Relaxed structures from a DFT study of Ni on C's site in C (Fd-3m)

They can include metastable forms and reference structures, such as a clean host or a free molecule. Learned potentials proposed many of the starting structures, and made any amorphous part.

A periodic cell (C215Ni, charge -2, net moment 2 μB), relaxed in HSE06:
216
Lattice="0 0 10.6793 0 -10.6793 0 10.6793 0 0" pbc="T T T"
C 4.11 -6.786 0.339
C 2.047 -4.774 0.266
C 0.443 -10.236 0.443
C 4.005 -10.236 0.444
C 7.569 -10.24 0.445
C 2.227 -8.452 0.446
C 5.807 -8.477 0.45
C 9.342 -8.459 0.443
C 0.44 -6.673 0.439
C 7.566 -6.677 0.444
C 9.341 -4.895 0.441
C 0.414 -3.088 0.444
C 7.566 -3.112 0.445
C 2.224 -1.336 0.443
C 5.786 -1.336 0.445
C 9.337 -1.327 0.444
C 5.787 -4.899 0.45
C 3.999 -3.125 0.45
C 6.687 -9.357 1.332
C 10.223 -9.357 1.336
C 3.115 -9.343 1.334
C 4.915 -7.583 1.316
C 8.455 -7.567 1.334
C 6.676 -5.787 1.337
C 10.233 -5.787 1.331
Ni 3.115 -5.683 1.334
C 1.302 -3.987 1.3
C 8.455 -4.005 1.334
C 3.115 -2.232 1.334
C 6.691 -2.21 1.339
C 10.219 -2.21 1.329
C 1.335 -0.446 1.333
C 4.895 -0.446 1.335
C 8.455 -0.443 1.334
C 1.315 -7.583 1.352
C 4.928 -3.987 1.367
C 2.225 -10.236 2.224
C 5.787 -10.236 2.225
C 9.341 -10.24 2.222
C 0.424 -8.477 2.218
C 4.003 -8.452 2.222
C 7.568 -8.459 2.225
C 5.79 -6.673 2.229
C 9.344 -6.677 2.224
C 0.443 -4.899 2.217
C 7.569 -4.895 2.226
C 2.232 -3.125 2.217
C 5.816 -3.088 2.224
C 9.343 -3.112 2.223
C 0.444 -1.336 2.222
C 4.006 -1.336 2.225
C 7.573 -1.327 2.224
C 2.121 -6.786 2.328
C 4.183 -4.774 2.402
C 1.333 -9.352 3.116
C 4.893 -9.343 3.112
C 8.455 -9.347 3.115
C 3.097 -7.583 3.134
C 6.678 -7.564 3.114
C 10.228 -7.57 3.116
C 1.317 -5.807 3.132
C 8.457 -5.786 3.115
C 3.149 -3.987 3.147
C 6.69 -4.001 3.124
C 10.236 -4.008 3.11
C 1.34 -2.231 3.109
C 4.902 -2.217 3.12
C 8.458 -2.223 3.115
C 3.116 -0.446 3.114
C 6.677 -0.443 3.116
C 10.235 -0.447 3.114
C 4.944 -5.764 3.163
C 0.445 -10.238 4.004
C 4.006 -10.236 4.006
C 7.565 -10.234 4.004
C 2.231 -8.477 4.025
C 5.785 -8.454 4.003
C 9.343 -8.458 4.005
C 0.424 -6.672 4.025
C 4.01 -6.673 4.009
C 7.57 -6.676 4.009
C 2.231 -4.899 4.006
C 5.828 -4.902 4.047
C 9.345 -4.895 4.005
C 0.449 -3.119 4
C 4.005 -3.088 4.035
C 7.572 -3.113 4.007
C 2.227 -1.336 4.005
C 5.788 -1.331 4.007
C 9.347 -1.336 4.003
C 3.113 -9.357 4.905
C 6.675 -9.344 4.894
C 10.235 -9.347 4.893
C 1.333 -7.57 4.9
C 4.895 -7.564 4.896
C 8.456 -7.567 4.895
C 3.118 -5.787 4.895
C 6.699 -5.782 4.918
C 10.224 -5.789 4.904
C 1.339 -4.008 4.892
C 4.905 -4.001 4.908
C 8.459 -4.004 4.896
C 3.12 -2.21 4.91
C 6.677 -2.224 4.896
C 10.237 -2.227 4.891
C 1.335 -0.447 4.893
C 4.897 -0.443 4.896
C 8.456 -0.446 4.894
C 2.226 -10.24 5.788
C 5.786 -10.234 5.784
C 9.345 -10.235 5.783
C 0.444 -8.458 5.785
C 4.006 -8.459 5.786
C 7.565 -8.456 5.784
C 2.225 -6.677 5.784
C 5.79 -6.676 5.789
C 9.34 -6.675 5.788
C 0.444 -4.895 5.783
C 4.008 -4.895 5.787
C 7.576 -4.897 5.794
C 2.226 -3.112 5.785
C 5.789 -3.113 5.791
C 9.347 -3.115 5.782
C 0.446 -1.336 5.781
C 4.005 -1.327 5.791
C 7.566 -1.335 5.784
C 1.334 -9.347 6.673
C 4.896 -9.347 6.674
C 8.455 -9.346 6.673
C 3.115 -7.567 6.673
C 6.677 -7.567 6.674
C 10.233 -7.567 6.673
C 1.334 -5.786 6.671
C 4.896 -5.786 6.676
C 8.455 -5.785 6.673
C 3.115 -4.005 6.673
C 6.678 -4.004 6.678
C 10.232 -4.004 6.669
C 1.334 -2.223 6.67
C 4.897 -2.223 6.677
C 8.455 -2.225 6.673
C 3.115 -0.443 6.673
C 6.675 -0.446 6.675
C 10.235 -0.446 6.672
C 0.445 -10.234 7.563
C 4.004 -10.24 7.559
C 7.565 -10.235 7.564
C 2.224 -8.459 7.56
C 5.786 -8.458 7.562
C 9.345 -8.456 7.563
C 0.44 -6.676 7.558
C 4.005 -6.677 7.563
C 7.57 -6.675 7.559
C 2.222 -4.895 7.56
C 5.787 -4.895 7.564
C 9.334 -4.897 7.553
C 0.442 -3.113 7.556
C 4.004 -3.112 7.562
C 7.563 -3.115 7.565
C 2.225 -1.327 7.555
C 5.785 -1.336 7.566
C 9.344 -1.335 7.562
C 3.117 -9.357 8.442
C 4.898 -7.57 8.447
C 6.686 -5.789 8.443
C 10.211 -5.782 8.429
C 1.325 -4.001 8.439
C 3.11 -2.21 8.437
C 6.675 -9.347 8.454
C 10.235 -9.344 8.453
C 1.335 -7.564 8.451
C 8.454 -7.567 8.452
C 3.112 -5.787 8.452
C 4.891 -4.008 8.455
C 8.451 -4.004 8.451
C 6.672 -2.227 8.456
C 10.232 -2.224 8.451
C 1.333 -0.443 8.451
C 4.895 -0.447 8.454
C 8.454 -0.446 8.453
C 2.224 -10.236 9.341
C 5.785 -10.238 9.343
C 9.344 -10.234 9.342
C 0.446 -8.454 9.344
C 3.999 -8.477 9.322
C 7.567 -8.458 9.342
C 2.22 -6.673 9.338
C 5.806 -6.672 9.322
C 9.339 -6.676 9.338
C 0.402 -4.902 9.3
C 3.999 -4.899 9.341
C 7.565 -4.895 9.341
C 2.225 -3.088 9.312
C 5.781 -3.119 9.347
C 9.337 -3.113 9.34
C 0.442 -1.331 9.34
C 4.003 -1.336 9.342
C 7.562 -1.336 9.344
C 4.898 -9.352 10.231
C 1.337 -9.343 10.235
C 8.454 -9.347 10.232
C 3.133 -7.583 10.213
C 6.681 -7.57 10.231
C 10.232 -7.564 10.233
C 1.286 -5.764 10.184
C 4.914 -5.807 10.215
C 8.453 -5.786 10.232
C 3.082 -3.987 10.2
C 6.673 -4.008 10.237
C 10.22 -4.001 10.223
C 1.329 -2.217 10.227
C 4.89 -2.231 10.238
C 8.452 -2.223 10.232
C 3.114 -0.446 10.233
C 6.674 -0.447 10.233
C 10.232 -0.443 10.231
